Relaxed structures from a DFT study of an O vacancy near the interface of SiO2 on the polar faces of 4H-SiC

They can include metastable forms and reference structures, such as a clean host or a free molecule. Learned potentials proposed many of the starting structures, and made any amorphous part.

A periodic cell (C182H16O125Si240), relaxed in HSE06:
563
Lattice="10.6704 11.089 0 -11.524 11.089 0 -0.8096 0.6209 25.9901" pbc="T T T"
C 4.055 4.637 0.514
C 3.61 15.725 0.5
C -7.938 7.632 0.639
C 3.161 7.628 0.639
C 0.963 5.304 0.734
C -4.955 6.861 0.702
C 6.149 6.868 0.714
C -2.834 9.031 0.706
C 8.267 9.036 0.715
C -3.567 12.14 0.738
C 7.53 12.141 0.744
C -6.594 12.726 0.658
C 4.499 12.727 0.654
C 0.533 16.395 0.729
C 1.881 2.386 0.775
C -1.09 3.056 0.803
C -1.92 6.071 0.812
C 0.176 8.293 0.814
C -5.799 9.82 0.79
C 5.299 9.821 0.792
C -8.787 10.569 0.774
C 2.31 10.563 0.77
C -0.683 11.207 0.768
C 10.417 11.208 0.782
C 1.451 13.471 0.77
C -1.515 14.144 0.793
C -4.498 14.983 0.788
C 6.595 14.983 0.781
C -2.345 17.163 0.81
C -0.251 19.385 0.817
Si 2.746 5.855 1.181
Si -7.902 13.99 1.244
Si 3.19 13.989 1.239
Si 2.313 16.946 1.178
Si -6.228 8.089 1.339
Si 4.869 8.09 1.343
Si -4.07 10.33 1.277
Si 7.027 10.331 1.283
Si -5.794 16.222 1.304
Si 5.293 16.218 1.289
Si 0.6 3.584 1.399
Si -2.369 4.324 1.397
Si -0.233 6.588 1.445
Si -3.255 7.322 1.351
Si 1.888 8.822 1.354
Si -1.124 9.503 1.38
Si -7.068 11.048 1.372
Si 4.027 11.047 1.369
Si -10.072 11.757 1.396
Si 1.023 11.752 1.388
Si -4.932 13.269 1.36
Si 6.161 13.269 1.358
Si 0.173 14.672 1.393
Si -2.792 15.413 1.394
Si -0.66 17.679 1.444
Si -3.677 18.415 1.357
Si 1.461 19.915 1.356
Si -1.549 20.595 1.39
Si -1.898 12.458 1.503
Si 9.199 12.459 1.511
C 2.746 5.845 3.132
C 2.318 16.935 3.128
C -3.229 7.32 3.234
C -6.224 8.074 3.221
C 4.872 8.075 3.225
C 1.9 8.807 3.24
C -4.067 10.315 3.195
C 7.029 10.315 3.2
C -7.066 11.039 3.249
C 4.03 11.038 3.247
C -4.934 13.243 3.244
C 6.161 13.243 3.243
C -7.907 13.989 3.17
C 3.188 13.989 3.166
C -5.801 16.203 3.203
C 5.292 16.201 3.193
C -3.653 18.411 3.239
C 1.474 19.898 3.241
C 0.614 3.611 3.274
C -2.368 4.359 3.268
C -0.226 6.573 3.297
C -1.103 9.523 3.262
C -10.06 11.76 3.273
C 1.036 11.758 3.266
C -1.926 12.479 3.337
C 9.17 12.48 3.344
C 0.187 14.7 3.268
C -2.792 15.449 3.266
C -0.653 17.663 3.296
C -1.529 20.614 3.269
Si 2.337 4.128 3.828
Si 4.443 6.343 3.829
Si -4.51 8.574 3.837
Si 6.587 8.574 3.841
Si -6.218 14.478 3.848
Si 4.877 14.478 3.845
Si 1.91 15.217 3.823
Si 4.016 17.432 3.824
Si 0.205 1.898 3.93
Si -0.658 4.846 3.897
Si -3.668 5.596 3.854
Si 1.493 7.073 3.856
Si -1.522 7.806 3.889
Si -7.494 9.31 3.869
Si 3.602 9.309 3.871
Si 0.613 10.027 3.884
Si -2.376 10.753 3.901
Si 8.72 10.753 3.907
Si -5.357 11.52 3.865
Si 5.739 11.52 3.866
Si -8.343 12.271 3.863
Si 2.753 12.269 3.86
Si -0.221 12.986 3.924
Si -3.229 13.725 3.893
Si 7.865 13.725 3.896
Si -1.083 15.935 3.895
Si -4.091 16.686 3.858
Si 1.066 18.164 3.855
Si -1.947 18.896 3.893
Si 0.187 21.118 3.888
C 2.341 4.126 5.738
C -3.659 5.596 5.745
C 4.451 6.344 5.732
C -4.509 8.567 5.735
C 6.587 8.567 5.739
C -6.214 14.471 5.747
C 4.883 14.47 5.744
C 1.915 15.215 5.733
C -4.085 16.686 5.748
C 4.024 17.433 5.727
C 1.065 18.163 5.748
C 0.198 1.898 5.802
C -0.657 4.85 5.774
C 1.492 7.074 5.75
C -1.516 7.808 5.771
C -7.492 9.305 5.761
C 3.605 9.305 5.763
C 0.619 10.029 5.776
C -2.376 10.755 5.78
C 8.721 10.756 5.785
C -5.356 11.507 5.756
C 5.74 11.507 5.757
C -8.342 12.263 5.764
C 2.755 12.262 5.761
C -0.228 12.986 5.796
C -3.229 13.722 5.771
C 7.867 13.722 5.774
C -1.083 15.939 5.771
C -1.942 18.897 5.774
C 0.192 21.12 5.78
Si 0.639 3.63 6.385
Si -2.372 4.362 6.375
Si 2.761 5.844 6.386
Si -0.218 6.579 6.372
Si -3.235 7.328 6.361
Si -6.214 8.067 6.369
Si 4.883 8.068 6.374
Si 1.906 8.798 6.391
Si -1.089 9.531 6.399
Si -4.084 10.278 6.396
Si 7.012 10.278 6.4
Si -7.062 11.027 6.391
Si 4.035 11.026 6.393
Si -10.044 11.758 6.407
Si 1.053 11.757 6.404
Si -1.947 12.484 6.385
Si 9.149 12.485 6.39
Si -4.94 13.227 6.378
Si 6.156 13.227 6.379
Si -7.913 13.983 6.39
Si 3.184 13.982 6.386
Si 0.212 14.718 6.379
Si -2.798 15.45 6.373
Si -5.797 16.201 6.362
Si 5.3 16.2 6.359
Si 2.335 16.933 6.381
Si -0.644 17.668 6.37
Si -3.662 18.417 6.364
Si 1.479 19.888 6.39
Si -1.516 20.621 6.402
C -0.21 6.582 8.248
C -3.234 7.332 8.236
C -2.792 15.446 8.248
C -5.797 16.201 8.244
C 5.301 16.2 8.241
C -0.637 17.671 8.244
C -3.662 18.422 8.238
C 0.646 3.629 8.262
C -2.365 4.357 8.252
C 2.76 5.842 8.283
C -6.209 8.064 8.262
C 4.887 8.064 8.268
C -9.189 8.797 8.278
C 1.909 8.796 8.281
C -1.085 9.535 8.282
C -4.082 10.28 8.286
C 7.014 10.28 8.29
C -7.062 11.021 8.286
C 4.036 11.02 8.289
C -10.044 11.76 8.295
C 1.054 11.758 8.292
C -1.946 12.479 8.255
C 9.15 12.48 8.261
C -4.942 13.215 8.259
C 6.155 13.214 8.261
C -7.909 13.975 8.287
C 3.188 13.974 8.283
C 0.22 14.716 8.255
C 2.334 16.93 8.276
C -1.512 20.625 8.285
Si -1.933 6.115 8.825
Si -1.482 14.194 8.846
Si -4.531 14.946 8.835
Si 6.566 14.946 8.836
Si -2.36 17.204 8.822
Si -1.055 3.104 8.853
Si 1.055 5.346 8.915
Si -4.932 6.831 8.886
Si -7.907 7.566 8.913
Si 3.191 7.565 8.92
Si 0.2 8.3 8.902
Si -2.799 9.045 8.902
Si -5.787 9.784 8.919
Si 5.311 9.783 8.926
Si -8.764 10.523 8.915
Si 2.334 10.522 8.917
Si -11.76 11.266 8.911
Si -0.662 11.265 8.907
Si -3.648 12.007 8.915
Si 7.449 12.006 8.92
Si -6.64 12.741 8.94
Si 4.457 12.74 8.941
Si -9.612 13.49 8.928
Si 1.485 13.489 8.922
Si -7.489 15.697 8.92
Si 3.609 15.696 8.914
Si 0.628 16.434 8.906
Si -5.359 17.92 8.89
Si -0.227 19.39 8.9
Si -3.227 20.135 8.906
C -1.04 3.088 10.713
C -1.93 6.118 10.672
C -1.467 14.179 10.704
C -4.538 14.934 10.684
C 6.56 14.933 10.685
C -2.358 17.207 10.668
C 1.057 5.341 10.824
C -4.928 6.828 10.781
C -7.901 7.566 10.815
C 3.198 7.565 10.825
C 0.199 8.293 10.791
C -2.798 9.043 10.794
C -5.785 9.782 10.822
C 5.314 9.781 10.831
C -8.767 10.523 10.801
C 2.333 10.521 10.804
C -11.762 11.272 10.801
C -0.664 11.272 10.796
C -3.642 12.01 10.823
C 7.455 12.008 10.831
C -9.611 13.497 10.832
C 1.485 13.495 10.825
C -7.482 15.696 10.826
C 3.616 15.695 10.818
C 0.63 16.427 10.812
C -5.355 17.916 10.785
C -0.23 19.382 10.788
C -3.226 20.132 10.799
C -6.64 12.738 10.867
C 4.457 12.736 10.868
Si -2.361 4.351 11.092
Si -2.788 15.44 11.088
Si -5.322 5.09 11.384
Si -0.253 6.559 11.398
Si -3.212 7.297 11.385
Si -9.197 8.797 11.414
Si 1.902 8.796 11.421
Si -1.08 9.54 11.393
Si -4.074 10.278 11.436
Si 7.025 10.277 11.449
Si -10.049 11.763 11.409
Si 1.049 11.762 11.405
Si -4.915 13.252 11.45
Si -5.748 16.179 11.39
Si 2.342 16.93 11.445
Si -0.679 17.645 11.388
Si -3.638 18.384 11.385
Si -1.507 20.629 11.396
Si -1.508 1.42 11.461
Si 0.608 3.619 11.461
Si 2.771 5.841 11.46
Si -6.193 8.059 11.459
Si 4.906 8.056 11.469
Si -7.072 10.997 11.476
Si 4.027 10.995 11.483
Si -1.933 12.512 11.451
Si 6.182 13.25 11.453
Si -7.917 13.988 11.503
Si 3.178 13.988 11.496
Si 0.181 14.707 11.45
C -2.352 4.331 12.815
C -2.779 15.421 12.81
C -5.275 5.077 13.262
C -0.28 6.528 13.298
C -3.192 7.265 13.278
C -9.214 8.793 13.286
C 1.886 8.791 13.296
C -1.075 9.554 13.261
C -4.074 10.277 13.322
C 7.026 10.273 13.342
C -10.045 11.764 13.265
C 1.055 11.762 13.261
C -5.698 16.165 13.269
C 2.364 16.945 13.346
C -0.704 17.611 13.283
C -3.616 18.35 13.276
C -1.502 20.64 13.265
C -1.512 1.442 13.443
C 0.571 3.623 13.416
C 2.795 5.855 13.367
C 4.928 8.048 13.412
C -6.174 8.053 13.399
C -7.074 10.978 13.396
C 4.026 10.976 13.405
C -1.935 12.537 13.425
C -4.897 13.263 13.381
C 6.198 13.262 13.385
C 0.142 14.709 13.4
C -7.933 14.007 13.464
C 3.16 14.007 13.455
Si -0.899 4.789 13.844
Si -3.455 5.432 13.787
Si -1.497 7.81 13.843
Si -1.323 15.875 13.835
Si -3.878 16.519 13.787
Si -1.918 18.891 13.832
Si -2.738 2.876 13.876
Si -6.537 6.295 13.912
Si 4.571 6.292 13.936
Si 1.427 7.066 13.898
Si -10.474 10.041 13.881
Si 0.624 10.042 13.881
Si -2.364 10.771 13.922
Si -3.161 13.965 13.87
Si 0.999 18.156 13.882
Si 0.228 1.869 13.996
Si 2.258 4.191 14.047
Si -4.429 8.523 13.954
Si 6.675 8.515 13.967
Si -7.537 9.215 14.025
Si 3.564 9.21 14.037
Si 8.736 10.758 13.951
Si -5.352 11.515 13.96
Si 5.747 11.514 13.976
Si -8.359 12.233 13.96
Si 2.74 12.233 13.958
Si -0.195 12.957 13.988
Si -6.166 14.501 13.967
Si 4.925 14.501 13.956
Si 1.824 15.283 14.026
C -2.376 4.406 15.13
C -2.794 15.49 15.127
H 1.263 7.137 15.346
H 0.835 18.227 15.328
O -6.299 6.161 15.54
O -1.557 7.941 15.473
O -10.422 10.209 15.525
O 0.678 10.21 15.524
O -1.962 18.995 15.461
O 4.84 6.157 15.563
O 7.011 8.525 15.596
O -4.104 8.559 15.584
O -7.768 8.951 15.643
O -2.36 10.508 15.551
O 8.751 10.465 15.581
O -5.471 11.524 15.575
O 5.633 11.532 15.594
O -8.571 12.112 15.59
O 2.533 12.116 15.587
O 0.01 12.741 15.649
O -5.994 14.716 15.597
O 5.083 14.716 15.587
O 1.567 15.58 15.638
O 0.427 1.652 15.656
O 2.025 4.472 15.666
O 3.346 8.938 15.657
Si -2.609 9 16.12
Si -3.013 20.035 16.137
H -2.394 4.449 16.215
Si -9.994 11.628 16.216
Si 1.112 11.627 16.215
H -2.809 15.53 16.212
Si -6.296 15.999 16.541
Si 4.756 16.003 16.51
H -0.71 1.765 17.1
Si 2.434 5.133 17.096
O 2.475 6.746 17.078
Si 3.095 8.245 17.118
Si -8.022 8.258 17.101
Si -5.316 11.84 17.137
H -1.132 12.786 17.06
Si 1.973 16.241 17.066
O 2.018 17.853 17.063
Si 5.793 11.826 17.161
O -4.083 12.865 17.303
O 7.002 12.879 17.336
O -7.609 15.669 17.42
O 3.444 15.666 17.389
O -4.835 5.275 17.649
O -2.351 8.95 17.687
O -6.646 12.555 17.737
O -5.196 16.334 17.676
O -2.727 19.899 17.698
O -6.568 8.192 17.787
O 4.544 8.202 17.821
O -9.88 11.493 17.818
O 1.241 11.481 17.815
O 4.448 12.51 17.776
O -5.047 10.412 17.864
O 6.116 10.389 17.858
O -1.522 12.537 17.907
O -1.102 1.553 17.956
O -9.02 9.101 18.058
O 2.071 9.077 18.056
O 1.531 4.599 18.326
O 1.068 15.713 18.292
Si -2.909 13.186 18.364
Si 8.164 13.27 18.387
O -2.385 3.803 18.499
O -2.746 14.802 18.53
Si -5.534 9.076 18.64
Si 5.623 9.057 18.649
O -2.158 6.508 18.747
Si -2.717 8.017 18.947
Si -9.628 10.319 18.935
Si 1.487 10.306 18.933
O -2.468 17.49 18.909
O -4.328 8.085 19.048
Si -3.096 18.996 18.986
O -4.715 19.11 19.044
Si -6.968 13.304 19.141
Si 4.082 13.305 19.149
Si -5.24 5.035 19.241
O -8.523 13.708 19.288
O 2.514 13.705 19.272
Si -5.54 16.08 19.284
O -6.012 14.548 19.419
O 5.011 14.578 19.4
Si -2.417 5.086 19.491
Si 1.404 14.823 19.614
Si -2.684 16.02 19.627
Si 1.896 3.726 19.655
H -6.282 5.943 19.712
O 0.08 10.038 19.67
O -3.365 12.462 19.739
O -0.368 21.107 19.654
O 7.725 12.593 19.79
H -6.552 17.009 19.779
O -6.257 9.548 19.989
O 4.936 9.586 19.998
O -3.898 5.216 20.128
O 2.54 10.618 20.145
O -0.011 14.196 20.088
O 0.534 3.03 20.186
O -8.602 10.659 20.161
O -4.203 16.189 20.201
O -2.074 8.666 20.265
O -6.571 12.24 20.279
O 4.486 12.278 20.319
O -2.482 19.695 20.292
O -1.325 4.859 20.651
Si -7.053 10.76 20.669
Si 4.078 10.764 20.673
Si -1.005 9.732 20.828
Si -1.443 20.803 20.82
O 2.441 4.675 20.88
O 1.941 15.756 20.856
Si -1.147 14.84 21.085
Si -0.512 3.613 21.29
O -1.811 11.041 21.342
O 9.233 11.003 21.294
Si -2.872 12.272 21.259
Si 8.238 12.281 21.282
O -2.095 13.649 21.647
O -1.548 2.474 21.74
O 0.639 17.88 21.741
O 1.056 6.711 21.767
O -0.251 9.023 22.076
Si 1.137 16.379 22.121
O -0.68 20.159 22.098
Si 1.658 5.26 22.178
O -6.591 10.679 22.22
O 4.53 10.678 22.227
O -4.188 12.024 22.193
O 6.92 12.047 22.214
O -0.237 15.495 22.295
O 0.416 4.233 22.486
Si 0.19 7.645 22.766
Si -0.236 18.775 22.772
Si -5.483 11.529 23.059
Si 5.623 11.541 23.071
O -1.126 6.795 23.222
O -1.548 17.905 23.216
O 2.535 5.505 23.515
O 1.998 16.518 23.494
O -6.31 12.657 23.839
O 4.788 12.668 23.841
O -2.272 4.469 24.13
O 1.139 7.927 24.053
O -2.7 15.568 24.126
O 0.711 19.027 24.063
O -7.399 14.797 24.243
O 3.667 14.795 24.23
O -1.349 2.04 24.34
O -6.1 6.012 24.291
O -7.177 8.219 24.282
O -4.441 8.244 24.298
O 3.926 8.192 24.288
O -4.937 10.654 24.29
O 6.167 10.67 24.306
O -0.01 11.257 24.349
O -1.786 13.123 24.31
O -6.451 17.093 24.328
O -4.858 19.35 24.304
O -8.729 10.138 24.352
O 2.371 10.122 24.35
O -2.396 10.376 24.354
O -11.106 11.266 24.355
O -8.906 12.69 24.387
O 2.19 12.675 24.381
O -2.816 21.474 24.361
Si -1.508 5.883 24.491
Si -1.933 16.982 24.485
Si -7.845 16.269 24.619
Si 3.185 16.261 24.587
Si -5.808 7.519 24.824
Si 5.31 7.525 24.839
Si -8.668 8.588 24.786
Si 2.431 8.569 24.78
Si -3.795 9.672 24.842
Si -7.446 13.3 24.762
Si 3.641 13.3 24.758
Si 7.309 9.685 24.852
Si -9.608 11.343 24.924
Si 1.489 11.327 24.919
Si -1.479 11.635 24.894
Si 9.624 11.639 24.911
Si -2.307 3.13 25.072
Si -2.732 14.218 25.057
O -0.103 5.67 25.313
O -0.53 16.763 25.306
O -2.544 6.773 25.372
O -4.082 13.24 25.353
O 7.015 13.239 25.359
O -2.966 17.872 25.369
H 0.988 3.015 25.672
H -0.65 8.867 25.71
H -6.638 10.454 25.688
H 4.46 10.452 25.69
H 0.56 14.099 25.666
H -5.28 15.591 25.684
H 5.813 15.587 25.676
H -1.08 19.963 25.714
